Relaxed surfaces of CdSnCu2Te2Se2 (C2)

Miller indices refer to the conventional cell with roughly a = 13.2 Å, b = 6.0 Å, c = 6.0 Å, beta = 117.2°. A slab's termination, or an adsorbate's site, needn't be the most stable one. Unless it was free, the lattice is the bulk crystal's, which may come from another functional.

A (100) slab (3 Cd, 6 Cu, 6 Se, 3 Sn and 6 Te atoms), relaxed in r2SCAN+rVV10:
24
Lattice="6.0131 0 0 0 6.023 0 0 0 32.1693" pbc="T T F"
Te 4.368 1.482 8.339
Cu 0.113 3.135 8.436
Se 1.743 4.673 8.551
Cd 5.97 5.948 10.098
Sn 2.994 3.09 10.163
Se 4.492 4.464 11.78
Te 1.502 1.497 11.879
Cu 5.819 2.967 13.127
Cu 3.128 5.948 13.102
Se 4.469 1.447 14.423
Te 1.424 4.51 14.388
Sn 5.947 0.099 16.085
Cd 2.941 2.86 16.085
Se 1.413 1.447 17.746
Te 4.457 4.51 17.781
Cu 0.063 2.967 19.043
Cu 2.754 5.948 19.067
Te 4.38 1.497 20.29
Se 1.389 4.464 20.389
Sn 2.888 3.09 22.006
Cd 5.924 5.948 22.071
Se 4.138 4.673 23.618
Cu 5.768 3.135 23.733
Te 1.513 1.482 23.83

A (100) slab (3 Cd, 6 Cu, 6 Se, 3 Sn and 6 Te atoms), relaxed in r2SCAN+rVV10 with the first 12 atoms held:
24
Lattice="6.0131 0 0 0 6.023 0 0 0 30.9127" pbc="T T F"
Se 1.539 1.488 11.808
Te 4.59 4.544 11.862
Cu 0.187 2.987 13.122
Cu 2.885 5.999 13.12
Te 4.495 1.532 14.381
Se 1.533 4.499 14.435
Sn 3.007 3.137 16.087
Cd 0 5.916 16.087
Se 4.48 4.499 17.738
Te 1.518 1.532 17.792
Cu 5.826 2.987 19.051
Cu 3.128 5.999 19.053
Te 1.286 4.058 7.994
Se 4.317 1.501 8.46
Cu 2.536 0.038 8.783
Cu 5.362 3.512 9.552
Sn 0.07 0.168 9.955
Cd 2.772 3.081 10.173
Se 4.478 1.483 20.348
Te 1.415 4.553 20.28
Sn 5.95 0.12 22.054
Cd 2.967 2.937 22.069
Se 1.332 1.549 23.559
Te 4.435 4.625 23.731

A (111) slab (3 Cd, 6 Cu, 6 Se, 3 Sn and 6 Te atoms), relaxed in r2SCAN+rVV10 with the first 8 atoms held:
24
Lattice="7.2723 0 0 -0.0627 8.5106 0 0 0 22.4169" pbc="T T F"
Cu 3.663 2.068 10.66
Cd 0.041 4.364 10.701
Cu 3.759 6.543 10.837
Sn 0.106 8.455 10.835
Se 2.675 0.04 11.514
Te 2.724 4.296 11.534
Se 5.999 6.44 11.726
Te 5.987 2.122 11.757
Sn 4.846 4.144 6.704
Cu 1.05 6.208 7.92
Te 0.187 0.022 7.987
Cd 4.69 0.121 8.008
Cu 1.239 2.305 7.968
Se 7.183 4.204 8.033
Se 3.536 2.368 8.268
Te 3.514 6.187 8.255
Cu 6.109 6.373 14.171
Cd 2.645 0.122 14.257
Cu 6.29 2.335 14.319
Sn 2.641 4.266 14.329
Se 5.145 4.335 14.999
Te 5.312 0.091 15.069
Se 1.297 2.244 15.14
Te 1.181 6.414 15.301

A (31-1) slab (3 Cd, 6 Cu, 6 Se, 3 Sn and 6 Te atoms), relaxed in r2SCAN+rVV10 with the first 8 atoms held:
24
Lattice="7.3266 0 0 -0.0458 8.5107 0 0 0 22.3393" pbc="T T F"
Te 0.91 6.305 10.635
Se 0.976 2.113 10.667
Se 4.89 8.479 10.85
Te 4.919 4.224 10.932
Cu 6.055 1.995 11.527
Cd 2.373 0.035 11.568
Sn 2.255 4.125 11.701
Cu 5.904 6.468 11.705
Te 3.461 2.054 7.156
Se 3.523 6.372 7.327
Se 0.204 4.227 7.387
Te 0.112 8.476 7.391
Cd 5.002 4.262 8.035
Cu 1.228 6.234 8.076
Cu 1.102 2.223 8.233
Sn 4.784 8.408 8.226
Te 5.772 1.883 14.115
Se 5.745 6.508 14.113
Se 2.313 4.219 14.354
Cd 6.999 4.292 14.373
Cu 3.446 6.283 14.413
Te 2.126 8.403 14.438
Cu 3.306 2.103 14.461
Sn 6.875 8.321 15.761

A (11-1) slab (3 Cd, 6 Cu, 6 Se, 3 Sn and 6 Te atoms), relaxed in r2SCAN+rVV10 with the first 8 atoms held:
24
Lattice="7.2723 0 0 -2.3467 6.9406 0 0 0 25.1861" pbc="T T F"
Cd -0.018 0.089 11.445
Se -0.159 2.746 11.517
Te 2.224 6.196 11.516
Sn 2.348 3.425 11.61
Cu 5.967 3.429 13.522
Se 3.727 2.541 13.628
Cu 3.631 0.137 13.741
Te -1.039 5.981 13.691
Sn 4.938 6.731 7.012
Te -0.426 2.65 7.163
Se 2.305 6.36 7.258
Cd 1.92 3.89 7.802
Se -1.132 6.022 9.344
Cu 1.121 6.859 9.265
Te 3.781 2.501 9.413
Cu -1.125 3.61 9.446
Te -0.16 2.745 15.7
Se 2.333 6.13 15.71
Cd 2.621 3.427 15.947
Sn 4.805 6.912 15.905
Cu 3.221 0.19 17.262
Cu 5.623 3.834 17.412
Se -1.126 6.052 17.892
Te 3.779 2.414 18.228
